Relaxed structures from a DFT study of cyclo[C(CHC)CH(O)CCHCHCH] adsorbed on Ru(10-15)

They can include metastable forms and reference structures, such as a clean host or a free molecule. Learned potentials proposed many of the starting structures, and made any amorphous part.

A slab (C8H5ORu80), relaxed in rev-vdW-DF2 with the first 40 atoms held:
94
Lattice="12.5651 0 0 -1.1695 10.7792 0 0 0 22.5" pbc="T T F"
Ru 6.883 0.747 6
Ru 6.591 3.442 6
Ru 6.299 6.136 6
Ru 6.006 8.831 6
Ru 0.308 0.034 6.134
Ru 0.016 2.728 6.134
Ru -0.276 5.423 6.134
Ru -0.569 8.118 6.134
Ru 4.544 1.856 6.804
Ru 4.252 4.551 6.804
Ru 3.96 7.246 6.804
Ru 3.667 9.941 6.804
Ru 10.535 1.143 6.937
Ru 10.242 3.838 6.937
Ru 9.95 6.533 6.937
Ru 9.657 9.227 6.937
Ru 2.498 0.271 7.607
Ru 2.205 2.966 7.607
Ru 1.913 5.661 7.607
Ru 1.621 8.355 7.607
Ru 8.196 2.252 7.741
Ru 7.903 4.947 7.741
Ru 7.611 7.642 7.741
Ru 7.318 10.337 7.741
Ru 0.159 1.381 8.411
Ru -0.134 4.075 8.411
Ru -0.426 6.77 8.411
Ru -0.718 9.465 8.411
Ru 6.149 0.667 8.544
Ru 5.857 3.362 8.544
Ru 5.564 6.057 8.544
Ru 5.272 8.752 8.544
Ru 10.385 2.49 9.214
Ru 10.092 5.185 9.214
Ru 9.8 7.88 9.214
Ru 9.508 10.574 9.214
Ru 3.81 1.777 9.348
Ru 3.518 4.471 9.348
Ru 3.225 7.166 9.348
Ru 2.933 9.861 9.348
Ru 8.338 0.909 10.002
Ru 8.076 3.603 10.013
Ru 7.777 6.296 10.031
Ru 7.471 8.986 10.018
Ru 1.767 0.187 10.115
Ru 1.477 2.885 10.109
Ru 1.161 5.576 10.11
Ru 0.891 8.275 10.12
Ru 5.992 2.006 10.823
Ru 5.694 4.707 10.763
Ru 5.394 7.422 10.781
Ru 5.12 10.102 10.814
Ru 11.974 1.291 10.934
Ru 11.691 3.983 10.935
Ru 11.404 6.702 10.931
Ru 11.096 9.377 10.95
Ru 3.932 0.431 11.639
Ru 3.622 3.078 11.624
Ru 3.28 5.855 11.587
Ru 9.63 2.379 11.724
Ru 3.056 8.524 11.651
Ru 8.759 10.518 11.71
Ru 9.321 5.072 11.778
Ru 9.011 7.787 11.817
Ru 1.576 1.539 12.321
Ru 1.303 4.218 12.331
Ru 0.721 9.62 12.341
Ru 0.996 6.924 12.352
Ru 7.567 0.803 12.47
Ru 7.274 3.528 12.502
Ru 6.919 6.185 12.498
Ru 6.681 8.906 12.564
Ru 11.912 2.619 13.087
Ru 11.687 5.361 13.064
Ru 11.272 8.042 13.098
Ru 11.047 10.755 13.092
Ru 4.882 4.579 13.174
Ru 4.644 7.306 13.234
Ru 4.4 10.071 13.244
Ru 5.39 1.974 13.344
O 9.856 5.163 13.874
C 9.395 7.568 13.905
C 6.211 3.677 14.332
C 8.408 8.579 14.256
H 8.738 9.61 14.426
C 7.682 5.758 14.531
C 9.152 6.197 14.552
C 7.436 4.293 14.695
C 6.697 6.803 14.659
C 7.09 8.222 14.68
H 5.737 6.53 15.149
H 8.239 3.729 15.187
H 6.544 8.897 15.345
H 9.524 6.213 15.601

A slab (C8H5ORu80), relaxed in rev-vdW-DF2 with the first 40 atoms held:
94
Lattice="12.5651 0 0 -1.1695 10.7792 0 0 0 22.5" pbc="T T F"
Ru 6.883 0.747 6
Ru 6.591 3.442 6
Ru 6.299 6.136 6
Ru 6.006 8.831 6
Ru 0.308 0.034 6.134
Ru 0.016 2.728 6.134
Ru -0.276 5.423 6.134
Ru -0.569 8.118 6.134
Ru 4.544 1.856 6.804
Ru 4.252 4.551 6.804
Ru 3.96 7.246 6.804
Ru 3.667 9.941 6.804
Ru 10.535 1.143 6.937
Ru 10.242 3.838 6.937
Ru 9.95 6.533 6.937
Ru 9.657 9.227 6.937
Ru 2.498 0.271 7.607
Ru 2.205 2.966 7.607
Ru 1.913 5.661 7.607
Ru 1.621 8.355 7.607
Ru 8.196 2.252 7.741
Ru 7.903 4.947 7.741
Ru 7.611 7.642 7.741
Ru 7.318 10.337 7.741
Ru 0.159 1.381 8.411
Ru -0.134 4.075 8.411
Ru -0.426 6.77 8.411
Ru -0.718 9.465 8.411
Ru 6.149 0.667 8.544
Ru 5.857 3.362 8.544
Ru 5.564 6.057 8.544
Ru 5.272 8.752 8.544
Ru 10.385 2.49 9.214
Ru 10.092 5.185 9.214
Ru 9.8 7.88 9.214
Ru 9.508 10.574 9.214
Ru 3.81 1.777 9.348
Ru 3.518 4.471 9.348
Ru 3.225 7.166 9.348
Ru 2.933 9.861 9.348
Ru 8.34 0.908 10.001
Ru 8.062 3.595 9.983
Ru 7.761 6.306 10.006
Ru 7.474 8.987 10.018
Ru 1.768 0.188 10.114
Ru 1.479 2.89 10.12
Ru 1.162 5.576 10.115
Ru 0.894 8.271 10.128
Ru 5.995 2.007 10.82
Ru 5.696 4.709 10.769
Ru 5.401 7.419 10.784
Ru 5.121 10.102 10.815
Ru 11.977 1.293 10.931
Ru 11.691 3.999 10.947
Ru 11.097 9.38 10.95
Ru 11.397 6.687 10.951
Ru 3.938 0.434 11.649
Ru 3.628 3.089 11.636
Ru 3.284 5.844 11.601
Ru 9.63 2.397 11.721
Ru 9.352 5.089 11.663
Ru 3.06 8.52 11.659
Ru 8.763 10.522 11.712
Ru 9.021 7.771 11.81
Ru 1.581 1.538 12.322
Ru 1.281 4.223 12.338
Ru 0.725 9.622 12.341
Ru 0.981 6.907 12.354
Ru 7.575 0.802 12.467
Ru 7.309 3.536 12.484
Ru 6.951 6.191 12.499
Ru 6.693 8.905 12.566
Ru 11.89 2.602 13.091
Ru 11.568 5.353 13.113
Ru 11.277 8.061 13.097
Ru 11.049 10.761 13.089
Ru 4.926 4.584 13.191
Ru 4.665 7.303 13.231
Ru 4.41 10.07 13.246
Ru 5.424 1.989 13.344
C 9.423 7.623 13.922
C 8.397 8.612 14.238
C 6.308 3.697 14.316
H 8.691 9.653 14.415
O 10.253 5.368 14.53
C 7.815 5.752 14.513
C 7.566 4.288 14.648
C 6.776 6.756 14.644
C 9.243 6.322 14.728
C 7.105 8.191 14.681
H 8.37 3.711 15.122
H 5.836 6.436 15.139
H 6.532 8.838 15.352
H 9.304 6.604 15.807
